Relaxed structures: Pnma Ir2Si(100) on P-3m1 Co2AlSi2(01-11)

3 cells of Ir2Si(100) on 4 of Co2AlSi2(01-11), with [010] along [2-1-10]; the film is strained by −0.9% and −2.3% in the plane and +1.9% along its normal. The learned potential PET-MAD placed the film on the substrate, for up to three pairs of terminations. DFT then relaxed up to 6 Å on each side of the interface, with the rest of the substrate held and the rest of the film rigid, and the same atoms of each slab alone.

The interface (20 Al, 40 Co, 60 Ir and 70 Si atoms), relaxed in r2SCAN+rVV10:
190
Lattice="3.8839 0 0 0 22.7312 0 0 0 40.32" pbc="T T F"
Si 1.94 4.746 7.263
Si 3.882 10.429 7.263
Si 1.94 16.111 7.263
Si 3.882 21.794 7.263
Co 3.882 3.559 7.523
Co 1.94 9.241 7.523
Co 3.882 14.924 7.523
Co 1.94 20.607 7.523
Al 1.94 2.176 7.667
Al 3.882 7.858 7.667
Al 1.94 13.541 7.667
Al 3.882 19.224 7.667
Co 3.882 1.015 8.361
Co 1.94 6.698 8.361
Co 3.882 12.38 8.361
Co 1.94 18.063 8.361
Si 3.881 5.384 8.768
Si 1.939 11.067 8.768
Si 3.881 16.75 8.768
Si 1.939 22.433 8.768
Si 0 2.903 9.714
Si 1.942 8.586 9.714
Si 0 14.269 9.714
Si 1.942 19.952 9.714
Co 1.941 1.564 10.13
Co 0 7.246 10.13
Co 1.941 12.929 10.13
Co 0 18.612 10.13
Al 0 0.314 10.597
Al 1.942 5.997 10.597
Al 0 11.679 10.597
Al 1.942 17.362 10.597
Co 0 4.717 11.072
Co 1.942 10.4 11.072
Co 0 16.083 11.072
Co 1.942 21.765 11.072
Si 1.942 3.374 11.439
Si 0.001 9.056 11.439
Si 1.942 14.739 11.439
Si 0.001 20.422 11.439
Si 1.942 0.911 12.431
Si 0 6.594 12.431
Si 1.942 12.276 12.431
Si 0 17.959 12.431
Co 1.942 5.243 12.829
Co 0 10.925 12.829
Co 1.942 16.608 12.829
Co 0 22.291 12.829
Al 0 3.982 13.294
Al 1.942 9.664 13.294
Al 0 15.347 13.294
Al 1.942 21.03 13.294
Co 1.942 2.72 13.759
Co 0 8.403 13.759
Co 1.942 14.086 13.759
Co 0 19.769 13.759
Si 0 1.37 14.158
Si 1.942 7.052 14.158
Si 0 12.735 14.158
Si 1.942 18.418 14.158
Si 0 10.267 15.134
Si 1.942 15.969 15.119
Si 1.942 4.618 15.183
Si 0 21.662 15.177
Co 1.942 8.912 15.547
Co 0 14.616 15.491
Co 1.942 20.308 15.515
Co 0 3.264 15.581
Al 1.942 13.312 15.918
Al 0 19.021 15.972
Al 1.942 1.947 16.052
Al 0 7.668 16.057
Co 0 12.079 16.419
Co 1.942 17.749 16.467
Co 0 0.703 16.596
Co 1.942 6.426 16.567
Si 0 16.434 16.806
Si 1.942 10.726 16.85
Si 0 5.097 16.976
Si 1.941 22.075 16.954
Si 0 13.996 17.667
Si 1.943 19.62 17.739
Si 0 2.663 17.808
Si 1.942 8.367 17.865
Co 1.942 12.587 18.111
Co 0 18.245 18.186
Co 1.942 1.23 18.403
Co 0 7.026 18.385
Al 0 11.51 18.728
Al 1.942 5.701 18.862
Al 1.942 17.212 18.994
Al 0 22.558 18.997
Si 1.942 14.529 19.057
Co 0.001 15.779 19.065
Co 1.941 21.254 19.148
Co 1.942 10.172 19.238
Co 0 4.45 19.274
Si 1.943 3.248 19.539
Si 0 8.912 19.644
Si 0.002 20.008 19.635
Ir 0.001 1.976 20.158
Ir 1.942 7.694 20.353
Ir 1.943 12.863 20.724
Ir 0 17.856 20.774
Ir 1.939 0.126 21.046
Ir 0.001 10.869 21.021
Ir 1.944 15.669 21.017
Ir 1.943 4.863 21.361
Ir 1.956 20.074 21.47
Si 1.943 9.821 21.824
Si 0.001 13.668 21.849
Si 1.942 2.449 22.007
Si 0.001 6.042 22.041
Si 0.005 21.466 22.084
Si 1.943 17.751 22.19
Ir 0.001 8.372 22.339
Ir 0 1.115 22.775
Ir 0.002 15.898 22.844
Ir 0.001 3.9 23.278
Ir 1.944 13.925 23.343
Ir 0.006 19.069 23.316
Ir 0.002 11.732 23.471
Ir 1.943 6.754 23.576
Ir 1.943 22.02 23.615
Ir 1.944 9.625 24.177
Ir 1.943 2.172 24.424
Ir 1.944 17.282 24.448
Si 1.943 4.59 24.656
Si 1.945 19.752 24.665
Si 0.002 8.297 24.838
Si 1.944 11.99 24.772
Si 0.001 0.838 25.127
Si 0.002 15.989 25.165
Ir 0.001 5.943 25.347
Ir 0.001 21.091 25.328
Ir 0.001 13.594 25.384
Ir 0.003 10.617 25.987
Ir 0.002 3.169 26.06
Ir 0.003 18.318 26.059
Ir 1.943 0.064 26.344
Ir 1.943 7.641 26.344
Ir 1.943 15.218 26.344
Ir 1.942 4.882 27.085
Ir 1.942 12.459 27.085
Ir 1.942 20.036 27.085
Si 1.946 2.409 27.344
Si 1.946 9.986 27.344
Si 1.946 17.563 27.344
Si 0.002 6.194 27.748
Si 0.002 13.771 27.748
Si 0.002 21.348 27.748
Ir 0.002 1.091 28.003
Ir 0.002 8.668 28.003
Ir 0.002 16.245 28.003
Ir 0.002 3.842 28.728
Ir 0.002 11.419 28.728
Ir 0.002 18.996 28.728
Ir 1.945 6.954 28.977
Ir 1.945 14.531 28.977
Ir 1.945 22.108 28.977
Ir 1.947 2.133 29.758
Ir 1.947 9.71 29.758
Ir 1.947 17.287 29.758
Si 1.944 4.567 30.044
Si 1.944 12.144 30.044
Si 1.944 19.721 30.044
Si 0.006 0.944 30.576
Ir 0.003 5.917 30.572
Si 0.006 8.521 30.576
Ir 0.003 13.494 30.572
Si 0.006 16.098 30.576
Ir 0.003 21.071 30.572
Ir 0.003 3.261 31.446
Ir 0.003 10.838 31.446
Ir 0.003 18.416 31.446
Ir 1.949 7.56 31.609
Ir 1.949 15.137 31.609
Ir 1.949 22.714 31.609
Ir 1.943 4.982 32.416
Ir 1.943 12.559 32.416
Ir 1.943 20.136 32.416
Si 1.947 2.53 32.828
Si 1.947 10.107 32.828
Si 1.947 17.684 32.828
Si 0.004 6.287 33.041
Si 0.004 13.864 33.041
Si 0.004 21.441 33.041
Ir 0.005 1.093 33.132
Ir 0.005 8.67 33.132
Ir 0.005 16.247 33.132

The strained slab of Pnma Ir2Si(100) alone (60 Ir and 30 Si atoms), relaxed in r2SCAN+rVV10:
90
Lattice="3.8839 0 0 0 22.7312 0 0 0 25.6" pbc="T T F"
Ir 3.881 3.478 6.714
Ir 3.881 11.056 6.714
Ir 3.881 18.633 6.714
Ir 1.94 7.454 6.944
Ir 1.94 15.031 6.944
Ir 1.94 22.608 6.944
Si 3.882 6.061 7.068
Si 3.882 13.638 7.068
Si 3.882 21.215 7.068
Si 1.939 2.284 7.347
Si 1.939 9.861 7.347
Si 1.939 17.438 7.347
Ir 1.94 4.907 7.898
Ir 1.94 12.484 7.898
Ir 1.94 20.061 7.898
Ir 3.881 1.216 8.385
Ir 3.881 8.793 8.385
Ir 3.881 16.37 8.385
Ir 3.882 3.753 9.336
Ir 3.882 11.33 9.336
Ir 3.882 18.907 9.336
Ir 1.94 7.049 9.523
Ir 1.94 14.626 9.523
Ir 1.94 22.203 9.523
Ir 1.94 2.083 10.29
Ir 1.94 9.66 10.29
Ir 1.94 17.237 10.29
Si 1.94 4.69 10.384
Si 1.94 12.267 10.384
Si 1.94 19.844 10.384
Si 3.882 0.676 10.71
Si 3.882 8.253 10.71
Si 3.882 15.83 10.71
Ir 3.881 5.894 11.158
Ir 3.881 13.472 11.158
Ir 3.881 21.049 11.158
Ir 3.883 3.104 11.929
Ir 3.883 10.681 11.929
Ir 3.883 18.259 11.929
Ir 1.939 0.039 12.177
Ir 1.939 7.616 12.177
Ir 1.939 15.193 12.177
Ir 1.938 4.857 12.919
Ir 1.938 12.434 12.919
Ir 1.938 20.011 12.919
Si 1.942 2.383 13.177
Si 1.942 9.96 13.177
Si 1.942 17.538 13.177
Si 3.882 6.168 13.581
Si 3.882 13.745 13.581
Si 3.882 21.323 13.581
Ir 3.882 1.066 13.836
Ir 3.882 8.643 13.836
Ir 3.882 16.22 13.836
Ir 3.882 3.817 14.561
Ir 3.882 11.394 14.561
Ir 3.882 18.971 14.561
Ir 1.941 6.929 14.81
Ir 1.941 14.506 14.81
Ir 1.941 22.083 14.81
Ir 1.943 2.108 15.591
Ir 1.943 9.685 15.591
Ir 1.943 17.262 15.591
Si 1.94 4.542 15.877
Si 1.94 12.119 15.877
Si 1.94 19.696 15.877
Si 0.002 0.919 16.409
Ir 3.883 5.892 16.405
Si 0.002 8.496 16.409
Ir 3.883 13.469 16.405
Si 0.002 16.073 16.409
Ir 3.883 21.046 16.405
Ir 0 3.236 17.279
Ir 0 10.813 17.279
Ir 0 18.39 17.279
Ir 1.945 7.535 17.442
Ir 1.945 15.112 17.442
Ir 1.945 22.689 17.442
Ir 1.939 4.957 18.249
Ir 1.939 12.534 18.249
Ir 1.939 20.111 18.249
Si 1.943 2.505 18.661
Si 1.943 10.082 18.661
Si 1.943 17.659 18.661
Si 0.001 6.261 18.874
Si 0.001 13.838 18.874
Si 0.001 21.416 18.874
Ir 0.001 1.068 18.965
Ir 0.001 8.645 18.965
Ir 0.001 16.222 18.965

The interface (20 Al, 40 Co, 60 Ir and 70 Si atoms), relaxed in r2SCAN+rVV10:
190
Lattice="3.8839 0 0 0 22.7312 0 0 0 40.32" pbc="T T F"
Si 1.94 4.746 7.049
Si 3.882 10.429 7.049
Si 1.94 16.111 7.049
Si 3.882 21.794 7.049
Co 3.882 3.559 7.309
Co 1.94 9.241 7.309
Co 3.882 14.924 7.309
Co 1.94 20.607 7.309
Al 1.94 2.176 7.452
Al 3.882 7.858 7.452
Al 1.94 13.541 7.452
Al 3.882 19.224 7.452
Co 3.882 1.015 8.147
Co 1.94 6.698 8.147
Co 3.882 12.38 8.147
Co 1.94 18.063 8.147
Si 3.881 5.384 8.554
Si 1.939 11.067 8.554
Si 3.881 16.75 8.554
Si 1.939 22.433 8.554
Si 0 2.903 9.5
Si 1.942 8.586 9.5
Si 0 14.269 9.5
Si 1.942 19.952 9.5
Co 1.941 1.564 9.916
Co 0 7.246 9.916
Co 1.941 12.929 9.916
Co 0 18.612 9.916
Al 0 0.314 10.383
Al 1.942 5.997 10.383
Al 0 11.679 10.383
Al 1.942 17.362 10.383
Co 0 4.717 10.858
Co 1.942 10.4 10.858
Co 0 16.083 10.858
Co 1.942 21.765 10.858
Si 1.942 3.374 11.225
Si 0.001 9.056 11.225
Si 1.942 14.739 11.225
Si 0.001 20.422 11.225
Si 1.942 0.911 12.216
Si 0 6.594 12.216
Si 1.942 12.276 12.216
Si 0 17.959 12.216
Co 1.942 5.243 12.616
Co 0 10.925 12.616
Co 1.942 16.608 12.616
Co 0 22.291 12.616
Al 0 3.982 13.08
Al 1.942 9.664 13.08
Al 0 15.347 13.08
Al 1.942 21.03 13.08
Co 1.942 2.72 13.545
Co 0 8.403 13.545
Co 1.942 14.086 13.545
Co 0 19.769 13.545
Si 0 1.37 13.944
Si 1.942 7.052 13.944
Si 0 12.735 13.944
Si 1.942 18.418 13.944
Si 1.942 4.613 14.929
Si 1.942 15.96 14.932
Si 0 21.643 14.927
Si 0 10.317 14.975
Co 0 3.247 15.28
Co 0 14.601 15.33
Co 1.942 20.291 15.28
Co 1.942 8.987 15.35
Al 1.942 1.966 15.729
Al 0 18.982 15.74
Al 0 7.685 15.788
Al 1.942 13.353 15.832
Co 0 0.71 16.271
Co 1.942 6.412 16.296
Co 1.942 17.74 16.274
Co 0 12.127 16.363
Si 0 5.067 16.602
Si 0 16.438 16.625
Si 1.942 22.122 16.623
Si 1.942 10.787 16.799
Si 0 2.64 17.533
Si 1.942 19.663 17.463
Si 1.942 8.325 17.629
Si 0 14.105 17.635
Co 1.942 1.323 17.924
Co 0 6.915 18.015
Co 0 18.234 17.997
Co 1.942 12.829 18.166
Al 0 11.43 18.624
Al 0 0.3 18.815
Co 0 4.417 18.786
Si 0 20.216 18.808
Co 1.941 21.462 18.798
Al 1.941 5.822 18.908
Co 1.941 10.084 19.033
Co 3.883 15.985 19.016
Si 0 8.81 19.223
Al 1.942 17.505 19.248
Si 1.941 3.057 19.352
Si 1.942 14.807 19.378
Ir 0 13.536 20.087
Ir 3.883 6.207 20.56
Ir 3.883 21.409 20.675
Ir 3.883 18.384 20.767
Ir 3.883 10.65 20.983
Ir 3.883 3.267 21.069
Si 3.883 16.003 21.383
Si 1.941 19.781 21.529
Si 3.883 0.91 21.602
Si 1.941 4.706 21.611
Si 1.941 11.994 21.562
Si 3.883 8.355 21.659
Ir 1.941 14.519 21.917
Ir 1.941 7.065 22.326
Ir 1.941 22.151 22.345
Ir 1.941 17.365 22.62
Ir 1.941 2.172 22.825
Ir 1.941 9.769 22.837
Ir 3.883 12.731 22.958
Ir 3.883 5.225 23.122
Ir 3.883 20.233 23.071
Ir 0 15.591 23.747
Ir 3.883 0.508 23.981
Ir 3.883 8.065 24.014
Si 3.883 2.957 24.104
Si 3.883 10.543 24.126
Si 3.883 18.005 24.105
Si 1.942 14.292 24.412
Si 1.941 6.731 24.646
Si 1.941 21.858 24.633
Ir 1.941 4.261 24.807
Ir 1.941 11.882 24.771
Ir 1.941 19.352 24.806
Ir 1.942 16.606 25.447
Ir 1.941 1.497 25.561
Ir 1.941 9.088 25.564
Ir 3.883 13.604 25.742
Ir 3.883 5.957 25.82
Ir 3.883 21.096 25.777
Ir 3.881 3.196 26.553
Ir 3.881 10.773 26.553
Ir 3.881 18.35 26.553
Si 0.001 0.722 26.812
Si 0.001 8.299 26.812
Si 0.001 15.876 26.812
Si 1.941 4.507 27.216
Si 1.941 12.084 27.216
Si 1.941 19.661 27.216
Ir 1.941 6.981 27.471
Ir 1.941 14.558 27.471
Ir 1.941 22.135 27.471
Ir 1.942 2.149 28.183
Ir 1.942 9.726 28.183
Ir 1.942 17.303 28.183
Ir 0 5.268 28.438
Ir 0 12.845 28.438
Ir 0 20.422 28.438
Ir 0.004 0.438 29.215
Ir 0.004 8.015 29.215
Ir 0.004 15.592 29.215
Si 0 2.825 29.594
Si 0 10.402 29.594
Si 0 17.979 29.594
Ir 1.941 4.224 30.022
Ir 1.941 11.802 30.022
Ir 1.941 19.379 30.022
Si 1.945 6.864 30.079
Si 1.945 14.441 30.079
Si 1.945 22.018 30.079
Ir 1.948 1.619 30.847
Ir 1.948 9.196 30.847
Ir 1.948 16.773 30.847
Ir 0.003 5.863 31.052
Ir 0.003 13.44 31.052
Ir 0.003 21.017 31.052
Ir 3.881 3.384 31.922
Ir 3.881 10.961 31.922
Ir 3.881 18.538 31.922
Si 1.941 4.655 32.589
Ir 1.939 7.082 32.582
Si 1.941 12.232 32.589
Ir 1.939 14.659 32.582
Si 1.941 19.809 32.589
Ir 1.939 22.236 32.582
Si 3.881 0.811 33.074
Si 3.881 8.388 33.074
Si 3.881 15.965 33.074
Ir 1.935 2.159 33.35
Ir 1.935 9.737 33.35
Ir 1.935 17.314 33.35

The strained slab of Pnma Ir2Si(100) alone (60 Ir and 30 Si atoms), relaxed in r2SCAN+rVV10:
90
Lattice="3.8839 0 0 0 22.7312 0 0 0 25.92" pbc="T T F"
Ir 3.88 6.006 6.572
Ir 3.88 13.583 6.572
Ir 3.88 21.16 6.572
Si 1.938 4.679 6.912
Si 1.938 12.255 6.91
Si 1.938 19.832 6.91
Si 3.879 0.883 7.367
Ir 3.88 3.328 7.354
Si 3.879 8.46 7.367
Ir 3.88 10.905 7.354
Si 3.88 16.037 7.367
Ir 3.88 18.482 7.354
Ir 1.938 7.203 8.057
Ir 1.938 14.781 8.057
Ir 1.938 22.358 8.057
Ir 1.938 2.132 8.898
Ir 1.938 9.709 8.898
Ir 1.938 17.286 8.898
Ir 3.879 5.436 9.107
Ir 3.879 13.013 9.107
Ir 3.879 20.59 9.107
Ir 3.88 0.497 9.885
Si 3.879 3.11 9.915
Ir 3.88 8.073 9.885
Si 3.879 10.687 9.915
Ir 3.88 15.651 9.885
Si 3.879 18.264 9.915
Si 1.938 6.678 10.386
Si 1.938 14.255 10.386
Si 1.938 21.832 10.386
Ir 1.937 4.306 10.747
Ir 1.937 11.883 10.747
Ir 1.937 19.46 10.747
Ir 1.938 1.49 11.51
Ir 1.938 9.067 11.51
Ir 1.938 16.644 11.51
Ir 3.879 6.023 11.77
Ir 3.879 13.6 11.77
Ir 3.879 21.177 11.77
Ir 3.877 3.226 12.506
Ir 3.877 10.803 12.506
Ir 3.877 18.38 12.506
Si 3.881 0.752 12.765
Si 3.881 8.329 12.765
Si 3.881 15.906 12.765
Si 1.937 4.537 13.169
Si 1.937 12.114 13.169
Si 1.937 19.691 13.169
Ir 1.938 7.012 13.424
Ir 1.938 14.589 13.424
Ir 1.938 22.166 13.424
Ir 1.938 2.179 14.136
Ir 1.938 9.756 14.136
Ir 1.938 17.333 14.136
Ir 3.881 5.299 14.391
Ir 3.881 12.876 14.391
Ir 3.881 20.453 14.391
Ir 0 0.468 15.168
Ir 0 8.045 15.168
Ir 0 15.623 15.168
Si 3.88 2.855 15.547
Si 3.88 10.432 15.547
Si 3.88 18.009 15.547
Ir 1.937 4.255 15.975
Si 1.941 6.894 16.032
Ir 1.937 11.832 15.975
Si 1.941 14.471 16.032
Ir 1.937 19.409 15.975
Si 1.941 22.048 16.032
Ir 1.944 1.649 16.8
Ir 1.944 9.226 16.8
Ir 1.944 16.803 16.8
Ir 0 5.893 17.005
Ir 0 13.47 17.005
Ir 0 21.047 17.005
Ir 3.877 3.414 17.875
Ir 3.877 10.991 17.875
Ir 3.877 18.568 17.875
Si 1.937 4.685 18.542
Ir 1.935 7.112 18.535
Si 1.937 12.263 18.542
Ir 1.935 14.69 18.535
Si 1.937 19.84 18.542
Ir 1.935 22.267 18.535
Si 3.878 0.841 19.027
Si 3.878 8.418 19.027
Si 3.878 15.995 19.027
Ir 1.932 2.19 19.303
Ir 1.932 9.767 19.303
Ir 1.932 17.344 19.303

The interface (20 Al, 40 Co, 60 Ir and 70 Si atoms), relaxed in r2SCAN+rVV10:
190
Lattice="3.8839 0 0 0 22.7312 0 0 0 40.32" pbc="T T F"
Si 1.94 4.746 6.909
Si 3.882 10.429 6.909
Si 1.94 16.111 6.909
Si 3.882 21.794 6.909
Co 3.882 3.559 7.17
Co 1.94 9.241 7.17
Co 3.882 14.924 7.17
Co 1.94 20.607 7.17
Al 1.94 2.176 7.313
Al 3.882 7.858 7.313
Al 1.94 13.541 7.313
Al 3.882 19.224 7.313
Co 3.882 1.015 8.008
Co 1.94 6.698 8.008
Co 3.882 12.38 8.008
Co 1.94 18.063 8.008
Si 3.881 5.384 8.415
Si 1.939 11.067 8.415
Si 3.881 16.75 8.415
Si 1.939 22.433 8.415
Si 0 2.903 9.361
Si 1.942 8.586 9.361
Si 0 14.269 9.361
Si 1.942 19.952 9.361
Co 1.941 1.564 9.777
Co 0 7.246 9.777
Co 1.941 12.929 9.777
Co 0 18.612 9.777
Al 0 0.314 10.243
Al 1.942 5.997 10.243
Al 0 11.679 10.243
Al 1.942 17.362 10.243
Co 0 4.717 10.719
Co 1.942 10.4 10.719
Co 0 16.083 10.719
Co 1.942 21.765 10.719
Si 1.942 3.374 11.086
Si 0.001 9.056 11.086
Si 1.942 14.739 11.086
Si 0.001 20.422 11.086
Si 1.942 0.911 12.077
Si 0 6.594 12.077
Si 1.942 12.276 12.077
Si 0 17.959 12.077
Co 1.942 5.243 12.476
Co 0 10.925 12.476
Co 1.942 16.608 12.476
Co 0 22.291 12.476
Al 0 3.982 12.941
Al 1.942 9.664 12.941
Al 0 15.347 12.941
Al 1.942 21.03 12.941
Co 1.942 2.72 13.406
Co 0 8.403 13.406
Co 1.942 14.086 13.406
Co 0 19.769 13.406
Si 0 1.37 13.805
Si 1.942 7.052 13.805
Si 0 12.735 13.805
Si 1.942 18.418 13.805
Si 1.942 4.616 14.822
Si 0 10.284 14.806
Si 1.942 15.964 14.778
Si 0 21.66 14.781
Co 0 3.273 15.194
Co 1.942 8.916 15.193
Co 0 14.614 15.185
Co 1.942 20.312 15.17
Al 1.942 1.965 15.609
Al 1.942 13.341 15.635
Al 0 19.027 15.59
Al 0 7.607 15.663
Co 0 0.703 16.137
Co 1.942 17.775 16.073
Co 1.942 6.384 16.237
Co 0 12.085 16.15
Si 1.942 10.762 16.521
Si 0 16.409 16.506
Si 1.942 22.101 16.521
Si 0 5.049 16.624
Si 0 2.59 17.424
Si 1.942 8.336 17.408
Si 1.942 19.678 17.415
Si 0 14.006 17.498
Co 1.942 1.246 17.815
Co 1.942 12.618 17.843
Co 3.883 18.288 17.758
Co 0 6.933 18.015
Al 1.941 17.161 18.372
Al 0 0.084 18.648
Al 1.942 5.623 18.685
Si 0 9.031 18.816
Co 1.941 10.204 18.812
Al 0 11.681 18.846
Co 0 4.242 18.89
Co 3.883 15.803 18.856
Co 1.942 21.369 18.877
Si 0 20.132 19.075
Si 1.942 14.189 19.303
Si 1.942 3.014 19.353
Ir 1.942 7.845 19.84
Ir 1.941 0.788 20.279
Ir 3.883 18.136 20.303
Ir 1.941 16.16 20.533
Ir 3.883 10.086 20.907
Ir 3.883 2.731 21.045
Si 3.883 14.973 21.271
Si 1.941 19.02 21.316
Si 3.883 7.464 21.366
Si 3.883 22.67 21.374
Si 1.941 11.361 21.458
Si 1.941 3.951 21.795
Ir 1.941 13.71 21.808
Ir 1.941 21.314 21.961
Ir 1.941 6.299 22.14
Ir 1.941 9.086 22.663
Ir 1.941 1.587 22.805
Ir 3.883 19.298 22.837
Ir 1.941 17.022 22.925
Ir 3.883 12.039 22.999
Ir 3.883 4.566 23.112
Ir 0 14.95 23.669
Ir 3.883 7.419 23.822
Ir 0 22.525 23.754
Si 3.883 9.839 24.022
Si 3.883 2.251 24.077
Si 3.883 17.313 24.193
Si 1.941 13.543 24.269
Si 1.941 21.162 24.328
Si 1.941 6.066 24.503
Ir 1.941 11.145 24.749
Ir 1.941 3.61 24.776
Ir 1.941 18.852 24.84
Ir 1.942 15.888 25.447
Ir 1.942 0.769 25.451
Ir 1.942 8.394 25.473
Ir 3.883 5.324 25.746
Ir 3.883 12.916 25.678
Ir 3.883 20.522 25.709
Ir 3.881 2.51 26.496
Ir 3.881 10.087 26.496
Ir 3.881 17.664 26.496
Si 0.001 0.036 26.755
Si 0.001 7.614 26.755
Si 0.001 15.191 26.755
Si 1.941 3.821 27.159
Si 1.941 11.398 27.159
Si 1.941 18.976 27.159
Ir 1.941 6.296 27.414
Ir 1.941 13.873 27.414
Ir 1.941 21.45 27.414
Ir 1.942 1.51 28.149
Ir 1.942 9.088 28.149
Ir 1.942 16.665 28.149
Ir 0.001 4.565 28.413
Ir 0.001 12.142 28.413
Ir 0.001 19.719 28.413
Ir 0.003 7.365 29.142
Ir 0.003 14.942 29.142
Ir 0.003 22.519 29.142
Si 0 2.198 29.519
Si 0 9.775 29.519
Si 0 17.352 29.519
Si 1.945 6.147 29.924
Si 1.945 13.725 29.924
Si 1.945 21.302 29.924
Ir 1.942 3.542 30.092
Ir 1.942 11.119 30.092
Ir 1.942 18.696 30.092
Ir 1.944 0.876 30.816
Ir 1.944 8.453 30.816
Ir 1.944 16.03 30.816
Ir 0.004 5.274 30.984
Ir 0.004 12.851 30.984
Ir 0.004 20.428 30.984
Ir 3.883 2.515 31.927
Ir 3.883 10.092 31.927
Ir 3.883 17.67 31.927
Si 0 0.192 32.403
Si 0 7.769 32.403
Si 0 15.346 32.403
Ir 1.942 6.365 32.523
Ir 1.942 13.942 32.523
Ir 1.942 21.519 32.523
Si 1.941 3.687 32.688
Si 1.941 11.264 32.688
Si 1.941 18.842 32.688
Ir 3.882 4.809 33.495
Ir 3.882 12.386 33.495
Ir 3.882 19.963 33.495

The strained slab of Pnma Ir2Si(100) alone (60 Ir and 30 Si atoms), relaxed in r2SCAN+rVV10:
90
Lattice="3.8839 0 0 0 22.7312 0 0 0 26.88" pbc="T T F"
Ir 1.934 0.946 6.888
Ir 1.934 8.524 6.888
Ir 1.934 16.101 6.888
Si 3.876 7.337 7.569
Si 3.876 14.914 7.569
Si 3.876 22.491 7.569
Ir 3.876 2.52 7.833
Ir 3.876 10.097 7.833
Ir 3.876 17.674 7.833
Si 1.934 3.939 8.006
Si 1.934 11.516 8.005
Si 1.934 19.093 8.005
Ir 1.934 6.269 8.436
Ir 1.934 13.846 8.436
Ir 1.934 21.423 8.436
Ir 1.934 1.524 9.382
Ir 1.934 9.101 9.383
Ir 1.934 16.678 9.382
Ir 3.876 4.61 9.595
Ir 3.876 12.188 9.595
Ir 3.876 19.765 9.595
Ir 3.876 7.335 10.23
Ir 3.876 14.912 10.23
Ir 3.876 22.489 10.23
Si 3.876 2.302 10.509
Si 3.876 9.88 10.509
Si 3.876 17.456 10.509
Si 1.934 5.961 10.818
Si 1.934 13.538 10.818
Si 1.934 21.115 10.818
Ir 1.934 3.583 11.269
Ir 1.934 11.16 11.269
Ir 1.934 18.737 11.269
Ir 1.934 0.732 11.96
Ir 1.934 8.309 11.96
Ir 1.934 15.886 11.96
Ir 3.876 5.314 12.226
Ir 3.876 12.891 12.226
Ir 3.876 20.468 12.226
Ir 3.874 2.478 12.98
Ir 3.874 10.055 12.98
Ir 3.874 17.632 12.98
Si 3.878 0.004 13.239
Si 3.878 7.581 13.239
Si 3.878 15.158 13.239
Si 1.934 3.789 13.643
Si 1.934 11.366 13.643
Si 1.934 18.943 13.643
Ir 1.934 6.263 13.898
Ir 1.934 13.84 13.898
Ir 1.934 21.417 13.898
Ir 1.935 1.478 14.633
Ir 1.935 9.055 14.633
Ir 1.935 16.632 14.633
Ir 3.878 4.533 14.897
Ir 3.878 12.11 14.897
Ir 3.878 19.687 14.897
Ir 3.879 7.332 15.626
Ir 3.879 14.909 15.626
Ir 3.879 22.486 15.626
Si 3.876 2.165 16.003
Si 3.876 9.742 16.003
Si 3.876 17.319 16.003
Si 1.937 6.115 16.408
Si 1.937 13.692 16.408
Si 1.937 21.269 16.408
Ir 1.934 3.509 16.576
Ir 1.934 11.086 16.576
Ir 1.934 18.663 16.576
Ir 1.937 0.844 17.3
Ir 1.937 8.421 17.3
Ir 1.937 15.998 17.3
Ir 3.88 5.242 17.468
Ir 3.88 12.819 17.468
Ir 3.88 20.396 17.468
Ir 3.876 2.483 18.411
Ir 3.876 10.06 18.411
Ir 3.876 17.637 18.411
Si 3.877 0.159 18.887
Si 3.877 7.736 18.887
Si 3.877 15.313 18.887
Ir 1.935 6.333 19.007
Ir 1.935 13.91 19.007
Ir 1.935 21.487 19.007
Si 1.934 3.655 19.172
Si 1.934 11.232 19.172
Si 1.934 18.809 19.172
Ir 3.875 4.777 19.979
Ir 3.875 12.354 19.979
Ir 3.875 19.931 19.979
